Relaxed structures from a DFT study of these cases:
- bis(tert-butylimido)bis(dimethylamido)molybdenum adsorbed on bare Ru(0001)
- the reaction Mo(NtBu)2(NMe2)2 → Mo(NtBu)2(NMe2)* + NMe2* (Mo(NtBu)2(NMe2)2 = bis(tert-butylimido)bis(dimethylamido)molybdenum) on bare Ru(0001)
- the reaction Mo(NtBu)2(NMe2)2 → C12H29MoN4* + H* (by C-H scission; Mo(NtBu)2(NMe2)2 = bis(tert-butylimido)bis(dimethylamido)molybdenum) on bare Ru(0001)
- the reaction Mo(NtBu)2(NMe2)2 → Mo(NtBu)(NMe2)2* + NtBu* (Mo(NtBu)2(NMe2)2 = bis(tert-butylimido)bis(dimethylamido)molybdenum) on bare Ru(0001)

They can include metastable forms and reference structures, such as a clean host or a free molecule. Learned potentials proposed many of the starting structures, and made any amorphous part.

A slab (C12H30MoN4Ru100), relaxed in r2SCAN+rVV10 with the first 50 atoms held:
147
Lattice="13.485 0 0 -6.7425 11.6784 0 0 0 30" pbc="T T F"
Ru 0 1.557 6
Ru 2.697 1.557 6
Ru 5.394 1.557 6
Ru 8.091 1.557 6
Ru 10.788 1.557 6
Ru -1.348 3.893 6
Ru 1.348 3.893 6
Ru 4.045 3.893 6
Ru 6.742 3.893 6
Ru 9.44 3.893 6
Ru -2.697 6.228 6
Ru 0 6.228 6
Ru 2.697 6.228 6
Ru 5.394 6.228 6
Ru 8.091 6.228 6
Ru -4.045 8.564 6
Ru -1.348 8.564 6
Ru 1.348 8.564 6
Ru 4.045 8.564 6
Ru 6.742 8.564 6
Ru -5.394 10.9 6
Ru -2.697 10.9 6
Ru 0 10.9 6
Ru 2.697 10.9 6
Ru 5.394 10.9 6
Ru 1.348 0.779 8.126
Ru 4.045 0.779 8.126
Ru 6.742 0.779 8.126
Ru 9.44 0.779 8.126
Ru 12.136 0.779 8.126
Ru 0 3.114 8.126
Ru 2.697 3.114 8.126
Ru 5.394 3.114 8.126
Ru 8.091 3.114 8.126
Ru 10.788 3.114 8.126
Ru -1.348 5.45 8.126
Ru 1.348 5.45 8.126
Ru 4.045 5.45 8.126
Ru 6.742 5.45 8.126
Ru 9.44 5.45 8.126
Ru -2.697 7.786 8.126
Ru 0 7.786 8.126
Ru 2.697 7.786 8.126
Ru 5.394 7.786 8.126
Ru 8.091 7.786 8.126
Ru -4.045 10.121 8.126
Ru -1.348 10.121 8.126
Ru 1.348 10.121 8.126
Ru 4.045 10.121 8.126
Ru 6.742 10.121 8.126
Ru 0.01 1.546 10.245
Ru 5.394 1.556 10.247
Ru 8.088 1.557 10.246
Ru 10.785 1.556 10.248
Ru -1.35 3.897 10.246
Ru 1.346 3.894 10.239
Ru 6.744 3.894 10.247
Ru 9.441 3.891 10.245
Ru -2.693 6.224 10.247
Ru 0.001 6.229 10.245
Ru 2.7 6.23 10.238
Ru 8.089 6.228 10.245
Ru -4.054 8.577 10.248
Ru -1.346 8.563 10.24
Ru 1.351 8.564 10.246
Ru 4.043 8.568 10.25
Ru 2.696 1.54 10.259
Ru 4.048 3.902 10.258
Ru 5.393 6.22 10.251
Ru 6.75 8.585 10.282
Ru -5.393 10.901 10.284
Ru -2.708 10.906 10.256
Ru 0.009 10.9 10.255
Ru 2.696 10.9 10.255
Ru 5.414 10.894 10.276
Ru 4.081 0.806 12.292
Ru 6.745 0.789 12.295
Ru 9.43 0.787 12.296
Ru 12.098 0.799 12.285
Ru 2.717 3.147 12.288
Ru 5.4 3.112 12.298
Ru 8.09 3.115 12.299
Ru 10.774 3.119 12.288
Ru -0.025 3.156 12.267
Ru -1.345 5.449 12.3
Ru 4.039 5.436 12.295
Ru 6.753 5.424 12.291
Ru 9.437 5.437 12.29
Ru 1.348 5.465 12.295
Ru -2.679 7.74 12.27
Ru 8.105 7.737 12.283
Ru 0.013 7.775 12.295
Ru 2.66 7.781 12.288
Ru 5.381 7.76 12.314
Ru -1.305 10.124 12.291
Ru 1.358 10.121 12.301
Ru 4.005 10.146 12.298
Ru 1.337 0.876 12.429
Ru -3.954 10.067 12.425
Ru 6.698 10.089 12.471
H 4.662 8.038 14.11
N 1.126 1.305 14.505
N -3.596 9.731 14.501
H -1.468 9.744 14.518
H 12.498 1.07 14.614
H 2.053 3.212 14.589
N 6.708 9.962 14.601
H 4.049 10.381 14.638
H -0.413 2.755 14.732
H 6.28 7.343 14.704
H -2.936 7.722 14.715
H 8.779 7.928 14.702
Mo -5.238 10.962 14.819
H -2.24 11.327 14.846
H 3.136 1.834 14.921
C -0.19 1.711 15.014
C 5.391 7.923 14.962
C -3.767 8.376 15.041
C -2.329 10.253 15.013
C 2.125 2.214 15.07
C 5.744 9.304 15.507
C 4.488 10.165 15.625
H 4.807 7.342 15.679
H -0.212 1.638 16.11
H 1.941 2.355 16.142
H -3.762 8.404 16.139
H -2.238 10.041 16.085
H 4.716 11.123 16.095
H 3.724 9.652 16.214
N -4.898 11.179 16.549
H 7.238 8.488 16.854
C 6.331 9.093 16.902
H 4.381 0.07 17.419
H 3.44 1.564 17.422
H 6.576 10.046 17.363
H 5.599 8.576 17.525
C 3.571 0.603 17.916
C -4.47 11.459 17.898
H 1.012 1.537 18.136
H -3.43 9.567 18.151
H 0.229 0.027 18.625
C 1.173 0.574 18.622
C -4.22 10.137 18.642
H -5.12 9.526 18.677
H 3.87 0.789 18.95
H 1.467 0.758 19.658
H -3.902 10.346 19.666

A slab (C12H30MoN4Ru100), relaxed in r2SCAN+rVV10 with the first 50 atoms held:
147
Lattice="13.485 0 0 -6.7425 11.6784 0 0 0 30" pbc="T T F"
Ru 0 1.557 6
Ru 2.697 1.557 6
Ru 5.394 1.557 6
Ru 8.091 1.557 6
Ru 10.788 1.557 6
Ru -1.348 3.893 6
Ru 1.348 3.893 6
Ru 4.045 3.893 6
Ru 6.742 3.893 6
Ru 9.44 3.893 6
Ru -2.697 6.228 6
Ru 0 6.228 6
Ru 2.697 6.228 6
Ru 5.394 6.228 6
Ru 8.091 6.228 6
Ru -4.045 8.564 6
Ru -1.348 8.564 6
Ru 1.348 8.564 6
Ru 4.045 8.564 6
Ru 6.742 8.564 6
Ru -5.394 10.9 6
Ru -2.697 10.9 6
Ru 0 10.9 6
Ru 2.697 10.9 6
Ru 5.394 10.9 6
Ru 1.348 0.779 8.126
Ru 4.045 0.779 8.126
Ru 6.742 0.779 8.126
Ru 9.44 0.779 8.126
Ru 12.136 0.779 8.126
Ru 0 3.114 8.126
Ru 2.697 3.114 8.126
Ru 5.394 3.114 8.126
Ru 8.091 3.114 8.126
Ru 10.788 3.114 8.126
Ru -1.348 5.45 8.126
Ru 1.348 5.45 8.126
Ru 4.045 5.45 8.126
Ru 6.742 5.45 8.126
Ru 9.44 5.45 8.126
Ru -2.697 7.786 8.126
Ru 0 7.786 8.126
Ru 2.697 7.786 8.126
Ru 5.394 7.786 8.126
Ru 8.091 7.786 8.126
Ru -4.045 10.121 8.126
Ru -1.348 10.121 8.126
Ru 1.348 10.121 8.126
Ru 4.045 10.121 8.126
Ru 6.742 10.121 8.126
Ru 1.348 3.894 10.247
Ru 4.044 3.894 10.244
Ru 9.432 3.88 10.247
Ru -2.695 6.233 10.249
Ru -0.002 6.229 10.246
Ru 2.695 6.229 10.247
Ru 8.094 6.229 10.241
Ru -4.047 8.565 10.245
Ru -1.352 8.56 10.25
Ru 6.741 8.563 10.241
Ru -5.394 10.901 10.241
Ru -2.697 10.898 10.242
Ru 0.008 10.912 10.247
Ru 5.398 10.898 10.235
Ru 0.001 1.56 10.258
Ru 2.685 1.557 10.255
Ru 5.406 1.564 10.256
Ru 8.089 1.558 10.282
Ru 10.765 1.552 10.28
Ru -1.349 3.893 10.25
Ru 6.743 3.878 10.257
Ru 5.389 6.238 10.256
Ru 1.348 8.564 10.251
Ru 4.044 8.561 10.257
Ru 2.69 10.923 10.28
Ru 1.341 0.78 12.298
Ru 4.002 0.784 12.29
Ru 12.173 0.786 12.294
Ru 0.004 3.124 12.3
Ru 2.691 3.127 12.295
Ru 5.352 3.142 12.286
Ru 10.829 3.132 12.29
Ru 4.033 5.449 12.296
Ru -1.337 5.455 12.292
Ru 1.348 5.45 12.3
Ru 6.718 5.487 12.288
Ru 9.466 5.485 12.274
Ru -2.701 7.787 12.301
Ru 0.001 7.774 12.293
Ru 2.69 7.777 12.3
Ru 5.391 7.788 12.297
Ru 8.093 7.799 12.295
Ru -4.057 10.112 12.295
Ru -1.364 10.078 12.274
Ru 1.353 10.074 12.291
Ru 4.059 10.088 12.294
Ru 6.778 10.102 12.278
Ru 6.652 0.727 12.423
Ru 8.091 3.215 12.427
Ru 9.484 0.749 12.479
H 4.615 10.278 14.342
H 12.23 0.211 14.402
N 6.277 0.427 14.503
H 4.148 0.481 14.478
N 8.197 3.671 14.506
H 7.131 5.509 14.548
N 9.515 0.697 14.585
H 10.311 3.599 14.7
H 9.615 5.242 14.683
H -1.176 10.113 14.687
H 0.599 10.281 14.731
Mo 7.934 1.638 14.816
H 4.942 2.05 14.821
H 6.134 4.054 14.823
C 5.012 0.975 14.989
C 9.46 4.202 15.031
C 7.109 4.501 15.023
C -0.339 10.747 15.041
C 4.889 11.15 14.967
C 10.416 0.106 15.606
H 2.661 9.874 15.678
H 5.565 10.746 15.727
H 11.506 1.936 15.988
H 4.889 0.763 16.057
H 9.442 4.215 16.128
H 7.223 4.658 16.102
H -0.381 10.77 16.139
C 2.928 10.682 16.364
C 10.92 1.202 16.547
N 7.682 1.813 16.57
H 2.023 11.074 16.823
H 10.084 1.705 17.025
H 3.568 10.267 17.147
H 11.561 0.768 17.318
H 5.614 3.28 17.399
H 5.224 1.623 17.885
C 7.352 2.086 17.949
H 7.978 4.177 17.983
C 5.873 2.475 18.087
H 9.277 3.036 18.363
H 0.314 11.661 18.417
C 8.214 3.241 18.488
H 8.685 0.578 18.782
C 7.625 0.834 18.796
H 5.674 2.814 19.107
H 8.016 3.375 19.554
H 7.327 1.015 19.83

A slab (C12H30MoN4Ru100), relaxed in r2SCAN+rVV10 with the first 50 atoms held:
147
Lattice="13.485 0 0 -6.7425 11.6784 0 0 0 30" pbc="T T F"
Ru 0 1.557 6
Ru 2.697 1.557 6
Ru 5.394 1.557 6
Ru 8.091 1.557 6
Ru 10.788 1.557 6
Ru -1.348 3.893 6
Ru 1.348 3.893 6
Ru 4.045 3.893 6
Ru 6.742 3.893 6
Ru 9.44 3.893 6
Ru -2.697 6.228 6
Ru 0 6.228 6
Ru 2.697 6.228 6
Ru 5.394 6.228 6
Ru 8.091 6.228 6
Ru -4.045 8.564 6
Ru -1.348 8.564 6
Ru 1.348 8.564 6
Ru 4.045 8.564 6
Ru 6.742 8.564 6
Ru -5.394 10.9 6
Ru -2.697 10.9 6
Ru 0 10.9 6
Ru 2.697 10.9 6
Ru 5.394 10.9 6
Ru 1.348 0.779 8.126
Ru 4.045 0.779 8.126
Ru 6.742 0.779 8.126
Ru 9.44 0.779 8.126
Ru 12.136 0.779 8.126
Ru 0 3.114 8.126
Ru 2.697 3.114 8.126
Ru 5.394 3.114 8.126
Ru 8.091 3.114 8.126
Ru 10.788 3.114 8.126
Ru -1.348 5.45 8.126
Ru 1.348 5.45 8.126
Ru 4.045 5.45 8.126
Ru 6.742 5.45 8.126
Ru 9.44 5.45 8.126
Ru -2.697 7.786 8.126
Ru 0 7.786 8.126
Ru 2.697 7.786 8.126
Ru 5.394 7.786 8.126
Ru 8.091 7.786 8.126
Ru -4.045 10.121 8.126
Ru -1.348 10.121 8.126
Ru 1.348 10.121 8.126
Ru 4.045 10.121 8.126
Ru 6.742 10.121 8.126
Ru 0 1.553 10.25
Ru 2.697 1.56 10.249
Ru 5.392 1.557 10.249
Ru -1.349 3.884 10.219
Ru 4.046 3.893 10.245
Ru 6.746 3.891 10.25
Ru 9.435 3.904 10.25
Ru -0.011 6.233 10.24
Ru 2.707 6.228 10.244
Ru -4.049 8.559 10.248
Ru 1.346 8.563 10.249
Ru 6.741 8.562 10.249
Ru -5.402 10.911 10.246
Ru 10.785 1.542 10.252
Ru 8.089 1.557 10.252
Ru 1.348 3.883 10.256
Ru -2.693 6.241 10.263
Ru 5.392 6.224 10.255
Ru 8.101 6.233 10.261
Ru -1.352 8.558 10.276
Ru 4.044 8.562 10.253
Ru -2.695 10.901 10.259
Ru -0.003 10.901 10.257
Ru 2.691 10.903 10.256
Ru 5.395 10.898 10.252
Ru 9.432 0.749 12.295
Ru 1.337 0.806 12.301
Ru 4.048 0.8 12.296
Ru 6.745 0.787 12.307
Ru 12.141 0.768 12.3
Ru 0.003 3.1 12.295
Ru 2.707 3.098 12.299
Ru 5.39 3.109 12.305
Ru 8.063 3.103 12.287
Ru 10.801 3.101 12.292
Ru -1.331 5.408 12.3
Ru 1.358 5.424 12.297
Ru 4.075 5.442 12.297
Ru 6.721 5.454 12.295
Ru 2.741 7.8 12.28
Ru 5.395 7.784 12.301
Ru 8.059 7.778 12.287
Ru 1.357 10.139 12.298
Ru 4.046 10.121 12.302
Ru 6.705 10.134 12.283
Ru -4.077 10.164 12.291
Ru -1.33 10.162 12.3
Ru 9.444 5.421 12.386
Ru 0.04 7.75 12.37
Ru -2.73 7.897 12.442
H 10.832 3.366 14.339
H 1.031 5.37 14.267
H -4.583 10.26 14.306
N 9.714 5.192 14.482
N 0.143 7.323 14.454
H 9.039 3.174 14.63
Mo -1.871 6.374 14.64
H 2.196 6.759 14.595
N -2.739 8.021 14.555
H -2.064 10.622 14.673
C 9.928 3.796 14.837
C 1.185 6.36 14.778
H 8.171 8.688 14.78
H -0.217 9.332 14.94
H 7.675 5.049 15.043
H 8.345 6.688 15.054
H 1.462 8.829 15.134
C -4.648 9.489 15.108
C 8.569 5.648 15.276
C 0.416 8.514 15.262
C -3.265 9.003 15.532
C -2.375 10.249 15.659
H 1.132 6.062 15.833
H 10.167 3.693 15.904
H -5.134 10.024 15.929
H -2.949 11.05 16.131
N -1.488 5.7 16.231
H 8.786 5.542 16.348
H 0.239 8.307 16.327
H -1.495 10.058 16.268
H -1.09 3.057 16.6
H 0.472 3.875 16.583
H -4.091 7.556 16.942
C -3.366 8.367 16.923
C -0.434 3.715 17.171
H -2.397 7.968 17.222
C -1.13 5.05 17.466
H -3.674 9.127 17.645
H 10.406 4.121 17.812
H 0.744 6.139 17.761
H -0.16 3.211 18.102
C -2.396 4.813 18.306
C -0.198 5.962 18.28
H -2.921 5.754 18.476
H -0.674 6.926 18.468
H 0.029 5.495 19.241
H -2.124 4.386 19.274

A slab (C12H30MoN4Ru100), relaxed in r2SCAN+rVV10 with the first 50 atoms held:
147
Lattice="13.485 0 0 -6.7425 11.6784 0 0 0 30" pbc="T T F"
Ru 0 1.557 6
Ru 2.697 1.557 6
Ru 5.394 1.557 6
Ru 8.091 1.557 6
Ru 10.788 1.557 6
Ru -1.348 3.893 6
Ru 1.348 3.893 6
Ru 4.045 3.893 6
Ru 6.742 3.893 6
Ru 9.44 3.893 6
Ru -2.697 6.228 6
Ru 0 6.228 6
Ru 2.697 6.228 6
Ru 5.394 6.228 6
Ru 8.091 6.228 6
Ru -4.045 8.564 6
Ru -1.348 8.564 6
Ru 1.348 8.564 6
Ru 4.045 8.564 6
Ru 6.742 8.564 6
Ru -5.394 10.9 6
Ru -2.697 10.9 6
Ru 0 10.9 6
Ru 2.697 10.9 6
Ru 5.394 10.9 6
Ru 1.348 0.779 8.126
Ru 4.045 0.779 8.126
Ru 6.742 0.779 8.126
Ru 9.44 0.779 8.126
Ru 12.136 0.779 8.126
Ru 0 3.114 8.126
Ru 2.697 3.114 8.126
Ru 5.394 3.114 8.126
Ru 8.091 3.114 8.126
Ru 10.788 3.114 8.126
Ru -1.348 5.45 8.126
Ru 1.348 5.45 8.126
Ru 4.045 5.45 8.126
Ru 6.742 5.45 8.126
Ru 9.44 5.45 8.126
Ru -2.697 7.786 8.126
Ru 0 7.786 8.126
Ru 2.697 7.786 8.126
Ru 5.394 7.786 8.126
Ru 8.091 7.786 8.126
Ru -4.045 10.121 8.126
Ru -1.348 10.121 8.126
Ru 1.348 10.121 8.126
Ru 4.045 10.121 8.126
Ru 6.742 10.121 8.126
Ru 2.697 1.559 10.25
Ru 5.393 1.562 10.248
Ru 10.785 1.564 10.248
Ru -1.357 3.877 10.244
Ru 4.047 3.897 10.249
Ru 6.738 3.897 10.248
Ru 9.437 3.894 10.244
Ru 0.006 6.227 10.238
Ru 8.092 6.229 10.247
Ru 1.34 8.551 10.242
Ru 4.035 8.557 10.249
Ru 6.741 8.564 10.249
Ru -0.02 10.892 10.249
Ru 2.71 10.909 10.214
Ru 0.001 1.558 10.257
Ru 8.091 1.555 10.253
Ru 1.353 3.891 10.252
Ru -2.703 6.231 10.259
Ru 2.692 6.238 10.255
Ru 5.392 6.233 10.251
Ru -4.045 8.568 10.268
Ru -1.344 8.574 10.27
Ru -5.399 10.895 10.257
Ru -2.688 10.894 10.261
Ru 5.404 10.902 10.255
Ru 1.321 0.797 12.293
Ru 4.047 0.82 12.294
Ru 6.772 0.812 12.294
Ru 9.435 0.789 12.292
Ru 12.14 0.79 12.301
Ru 0.008 3.083 12.286
Ru 2.691 3.127 12.296
Ru 5.399 3.147 12.293
Ru 8.084 3.119 12.299
Ru 10.767 3.086 12.298
Ru -1.364 5.4 12.291
Ru 1.366 5.429 12.282
Ru 4.049 5.437 12.298
Ru 9.411 5.444 12.291
Ru 6.751 5.452 12.303
Ru -2.737 7.775 12.304
Ru 5.407 7.767 12.29
Ru 8.07 7.784 12.3
Ru -4.071 10.116 12.313
Ru 4.042 10.144 12.292
Ru 6.756 10.128 12.292
Ru 1.336 10.158 12.279
Ru -0.048 7.704 12.408
Ru 2.714 7.812 12.388
Ru -1.352 10.166 12.52
H -1.528 5.077 14.261
H 3.742 10.053 14.349
H -3.971 10.978 14.304
H 4.172 1.19 14.37
N -0.133 7.644 14.423
H -2.813 7.154 14.486
N 2.695 8.199 14.478
Mo 0.507 9.428 14.492
N -1.22 10.355 14.507
H 4.793 8.576 14.588
H 0.204 5.007 14.801
C 3.818 9.045 14.83
H 7.903 0.677 14.922
H 2.017 6.281 15.01
H 3.783 6.438 14.964
C -0.798 5.348 15.067
C 2.845 6.954 15.229
C 4.661 0.848 15.307
H 5.682 1.229 15.302
H -3.725 9.489 15.266
C -3.587 10.567 15.261
C -0.861 6.829 15.41
C -2.328 7.246 15.474
C -2.131 11.005 15.464
H -2.416 8.271 15.811
C 8.295 0.268 15.857
H 9.365 0.523 15.898
H -1.159 4.741 15.903
H 3.844 9.278 15.903
N 1.365 10.513 15.923
H -4.232 11.007 16.027
H 4.093 1.338 16.103
H -2.888 6.594 16.15
H 2.875 7.15 16.312
H 7.799 0.779 16.698
C -0.249 7.031 16.804
H 0.765 6.639 16.852
C -1.714 10.689 16.909
H -0.229 8.09 17.064
H -1.7 9.617 17.1
H -0.724 11.089 17.114
H 1.854 8.899 17.177
C 1.805 9.988 17.194
H 2.799 10.373 17.458
H -0.854 6.515 17.552
H -2.424 11.145 17.601
H 1.124 10.283 18.008

A slab (C12H30MoN4Ru100), relaxed in r2SCAN+rVV10 with the first 50 atoms held:
147
Lattice="13.485 0 0 -6.7425 11.6784 0 0 0 30" pbc="T T F"
Ru 0 1.557 6
Ru 2.697 1.557 6
Ru 5.394 1.557 6
Ru 8.091 1.557 6
Ru 10.788 1.557 6
Ru -1.348 3.893 6
Ru 1.348 3.893 6
Ru 4.045 3.893 6
Ru 6.742 3.893 6
Ru 9.44 3.893 6
Ru -2.697 6.228 6
Ru 0 6.228 6
Ru 2.697 6.228 6
Ru 5.394 6.228 6
Ru 8.091 6.228 6
Ru -4.045 8.564 6
Ru -1.348 8.564 6
Ru 1.348 8.564 6
Ru 4.045 8.564 6
Ru 6.742 8.564 6
Ru -5.394 10.9 6
Ru -2.697 10.9 6
Ru 0 10.9 6
Ru 2.697 10.9 6
Ru 5.394 10.9 6
Ru 1.348 0.779 8.126
Ru 4.045 0.779 8.126
Ru 6.742 0.779 8.126
Ru 9.44 0.779 8.126
Ru 12.136 0.779 8.126
Ru 0 3.114 8.126
Ru 2.697 3.114 8.126
Ru 5.394 3.114 8.126
Ru 8.091 3.114 8.126
Ru 10.788 3.114 8.126
Ru -1.348 5.45 8.126
Ru 1.348 5.45 8.126
Ru 4.045 5.45 8.126
Ru 6.742 5.45 8.126
Ru 9.44 5.45 8.126
Ru -2.697 7.786 8.126
Ru 0 7.786 8.126
Ru 2.697 7.786 8.126
Ru 5.394 7.786 8.126
Ru 8.091 7.786 8.126
Ru -4.045 10.121 8.126
Ru -1.348 10.121 8.126
Ru 1.348 10.121 8.126
Ru 4.045 10.121 8.126
Ru 6.742 10.121 8.126
Ru 0.005 1.567 10.246
Ru 2.7 1.556 10.249
Ru 8.097 1.555 10.247
Ru -1.348 3.892 10.238
Ru 4.048 3.892 10.25
Ru 6.744 3.895 10.241
Ru 9.444 3.897 10.249
Ru -2.699 6.228 10.247
Ru 2.698 6.237 10.24
Ru 5.396 6.232 10.241
Ru 8.096 6.226 10.244
Ru -4.043 8.563 10.242
Ru -1.346 8.562 10.247
Ru -5.395 10.897 10.246
Ru 0.003 10.897 10.238
Ru 5.395 1.561 10.252
Ru 10.786 1.556 10.265
Ru 1.343 3.892 10.256
Ru 0.001 6.233 10.251
Ru 1.361 8.571 10.267
Ru 4.035 8.576 10.273
Ru 6.741 8.567 10.259
Ru -2.7 10.897 10.254
Ru 2.701 10.881 10.275
Ru 5.384 10.893 10.255
Ru 1.393 0.8 12.28
Ru 4.034 0.786 12.296
Ru 6.718 0.818 12.275
Ru 9.433 0.828 12.287
Ru 12.147 0.805 12.305
Ru 0.003 3.134 12.292
Ru 2.701 3.103 12.295
Ru 5.397 3.12 12.299
Ru 8.095 3.127 12.295
Ru 10.775 3.136 12.298
Ru 1.333 5.42 12.292
Ru 4.066 5.407 12.269
Ru 9.442 5.45 12.3
Ru -1.353 5.454 12.3
Ru 6.755 5.451 12.291
Ru -2.696 7.777 12.296
Ru -0.044 7.754 12.284
Ru 5.447 7.775 12.289
Ru 8.1 7.782 12.302
Ru -4.061 10.115 12.298
Ru -1.395 10.124 12.289
Ru 6.768 10.081 12.283
Ru 2.721 7.719 12.429
Ru 1.28 10.165 12.431
Ru 4.066 10.15 12.483
H 6.6 11.547 14.175
H 11.972 1.114 14.334
N 2.901 7.294 14.519
N 0.889 10.462 14.519
H 1.922 5.416 14.579
H -1.232 10.343 14.565
N 4.064 10.373 14.595
H 6.827 0.738 14.684
H 8.61 0.656 14.707
H 4.398 5.799 14.708
H 5.015 7.473 14.669
C 12.616 0.356 14.849
H -0.388 8.787 14.791
H 0.866 6.818 14.891
Mo 2.57 9.315 14.858
C 7.699 0.153 15.039
C 4.196 6.837 15.03
C -0.343 9.853 15.022
C 1.865 6.414 15.062
H 6.432 9.4 15.377
H -0.275 0.941 15.556
C 4.997 11.011 15.553
H 7.673 0.149 16.136
H 2.02 6.264 16.135
H 4.199 6.858 16.129
H -0.426 9.993 16.108
H 10.409 0.92 16.195
C 5.889 9.929 16.167
C 10.969 0.092 16.635
N 2.321 9.164 16.607
H 5.285 9.211 16.724
H 6.619 10.376 16.845
H 3.534 11.108 17.145
H 11.67 0.504 17.364
H 0.146 7.921 17.509
H 1.488 6.867 17.984
C 1.979 8.991 18
H 0.355 10.443 18.053
C 1 7.821 18.18
H 3.767 7.826 18.403
H 1.944 11.142 18.399
C 1.313 10.266 18.544
H 3.948 9.553 18.747
C 3.261 8.708 18.797
H 0.633 7.805 19.209
H 1.128 10.151 19.614
H 3.014 8.525 19.846

A slab (C12H30MoN4Ru100), relaxed in r2SCAN+rVV10 with the first 50 atoms held:
147
Lattice="13.485 0 0 -6.7425 11.6784 0 0 0 30" pbc="T T F"
Ru 0 1.557 6
Ru 2.697 1.557 6
Ru 5.394 1.557 6
Ru 8.091 1.557 6
Ru 10.788 1.557 6
Ru -1.348 3.893 6
Ru 1.348 3.893 6
Ru 4.045 3.893 6
Ru 6.742 3.893 6
Ru 9.44 3.893 6
Ru -2.697 6.228 6
Ru 0 6.228 6
Ru 2.697 6.228 6
Ru 5.394 6.228 6
Ru 8.091 6.228 6
Ru -4.045 8.564 6
Ru -1.348 8.564 6
Ru 1.348 8.564 6
Ru 4.045 8.564 6
Ru 6.742 8.564 6
Ru -5.394 10.9 6
Ru -2.697 10.9 6
Ru 0 10.9 6
Ru 2.697 10.9 6
Ru 5.394 10.9 6
Ru 1.348 0.779 8.126
Ru 4.045 0.779 8.126
Ru 6.742 0.779 8.126
Ru 9.44 0.779 8.126
Ru 12.136 0.779 8.126
Ru 0 3.114 8.126
Ru 2.697 3.114 8.126
Ru 5.394 3.114 8.126
Ru 8.091 3.114 8.126
Ru 10.788 3.114 8.126
Ru -1.348 5.45 8.126
Ru 1.348 5.45 8.126
Ru 4.045 5.45 8.126
Ru 6.742 5.45 8.126
Ru 9.44 5.45 8.126
Ru -2.697 7.786 8.126
Ru 0 7.786 8.126
Ru 2.697 7.786 8.126
Ru 5.394 7.786 8.126
Ru 8.091 7.786 8.126
Ru -4.045 10.121 8.126
Ru -1.348 10.121 8.126
Ru 1.348 10.121 8.126
Ru 4.045 10.121 8.126
Ru 6.742 10.121 8.126
Ru 0 1.552 10.249
Ru 2.691 1.554 10.244
Ru -1.354 3.889 10.246
Ru 1.349 3.891 10.241
Ru 4.046 3.889 10.241
Ru -2.701 6.228 10.238
Ru 2.694 6.226 10.25
Ru 5.401 6.223 10.239
Ru -4.048 8.563 10.248
Ru 1.345 8.562 10.249
Ru -5.393 10.902 10.247
Ru -2.7 10.899 10.242
Ru -0.003 10.902 10.246
Ru 2.702 10.892 10.247
Ru 5.393 10.9 10.238
Ru 5.396 1.557 10.259
Ru 8.089 1.569 10.257
Ru 10.788 1.56 10.264
Ru 6.758 3.897 10.273
Ru 9.421 3.898 10.274
Ru 0.003 6.227 10.251
Ru 8.09 6.215 10.267
Ru -1.349 8.569 10.253
Ru 4.047 8.569 10.257
Ru 6.746 8.56 10.251
Ru 1.345 0.776 12.3
Ru 4.036 0.773 12.302
Ru 6.692 0.774 12.284
Ru 9.456 0.758 12.306
Ru 12.161 0.778 12.298
Ru 0.007 3.104 12.294
Ru 2.689 3.103 12.291
Ru 5.356 3.075 12.288
Ru 10.834 3.095 12.286
Ru 1.35 5.444 12.299
Ru -1.304 5.451 12.274
Ru 3.996 5.453 12.269
Ru -2.674 7.823 12.29
Ru 0.01 7.792 12.297
Ru 2.682 7.788 12.296
Ru 5.374 7.814 12.293
Ru 8.086 7.839 12.285
Ru -4.056 10.124 12.296
Ru -1.348 10.138 12.299
Ru 1.342 10.073 12.281
Ru 4.061 10.108 12.292
Ru 6.746 10.123 12.3
Ru 6.67 5.463 12.429
Ru 9.51 5.486 12.43
Ru 8.104 3.084 12.48
H 8.15 0.2 14.131
H 9.883 0.814 14.373
N 6.209 5.515 14.517
N 9.967 5.667 14.518
N 8.292 2.974 14.601
H 5.075 7.306 14.574
H -2.543 7.554 14.571
H 5.309 3.593 14.656
H 11.086 3.873 14.702
H 4.166 4.962 14.702
H -1.425 5.369 14.687
C 8.897 0.596 14.847
H -4.313 7.616 14.794
Mo 8.127 4.796 14.857
H 6.814 7.511 14.911
C 5.166 4.617 15.022
C -2.372 4.912 15.037
C -3.417 7.035 15.025
C 5.961 6.849 15.065
H 6.277 1.356 15.28
C 8.372 1.839 15.549
H 2.35 11.459 15.546
C 6.972 1.56 16.101
H 5.183 4.598 16.121
H -2.366 4.933 16.135
H 5.738 6.783 16.135
H -3.256 7.032 16.111
H 10.362 2.277 16.295
N 8.118 5.106 16.603
C 9.351 2.141 16.685
H 6.609 2.421 16.665
H 6.988 0.688 16.76
H 9.053 3.04 17.213
H 9.364 1.304 17.386
H 8.226 7.62 17.479
H 6.609 7.062 17.932
C 8.135 5.505 17.991
H -3.257 6.104 18.067
C 7.672 6.961 18.148
H 9.969 4.389 18.42
H 6.185 4.632 18.378
C 9.562 5.391 18.554
H 7.536 3.549 18.746
C 7.196 4.585 18.785
H 7.839 7.29 19.175
H 9.55 5.616 19.623
H 7.163 4.898 19.831
